Relaxed crystal structures

Li2TcBr6 (R-3), relaxed in r2SCAN+rVV10:
{"group": "R-3", "cell": {"a": 6.545, "c": 18.328}, "sites": [["Li", "6c", 0, 0, 0.332], ["Tc", "3a", 0, 0, 0], ["Br", "18f", 0.0037, 0.3155, 0.0802]]}

K2TcI6 (Fm-3m), relaxed in r2SCAN+rVV10:
{"group": "Fm-3m", "cell": {"a": 11.178}, "sites": [["K", "8c", 0.25, 0.25, 0.25], ["Tc", "4a", 0, 0, 0], ["I", "24e", 0.2444, 0, 0]]}

Cs2TcI6 (Fm-3m), relaxed in r2SCAN+rVV10:
{"group": "Fm-3m", "cell": {"a": 11.391}, "sites": [["Cs", "8c", 0.25, 0.25, 0.25], ["Tc", "4a", 0, 0, 0], ["I", "24e", 0.241, 0, 0]]}

Li2TcI6 (C2/m), relaxed in r2SCAN+rVV10:
{"group": "C2/m", "cell": {"a": 21.701, "b": 3.948, "c": 6.665, "beta": 91.55}, "sites": [["Tc", "2a", 0, 0, 0], ["Li", "4i", 0.3172, 0, -0.0154], ["I", "4i", 0.1018, 0, 0.2481], ["I", "4i", 0.4486, 0, 0.2306], ["I", "4i", 0.7858, 0, 0.2615]]}

Li2TcI6 (P-31m), relaxed in r2SCAN+rVV10:
{"group": "P-31m", "cell": {"a": 7.052, "c": 6.49}, "sites": [["Tc", "1a", 0, 0, 0], ["Li", "2d", "1/3", "2/3", 0.5], ["I", "6k", 0.3208, 0, 0.2371]]}

Li2TcI6 (P-31m), relaxed in r2SCAN+rVV10:
{"group": "P-31m", "cell": {"a": 7.085, "c": 6.741}, "sites": [["Tc", "1a", 0, 0, 0], ["Li", "2c", "1/3", "2/3", 0], ["I", "6k", 0.3142, 0, 0.2389]]}
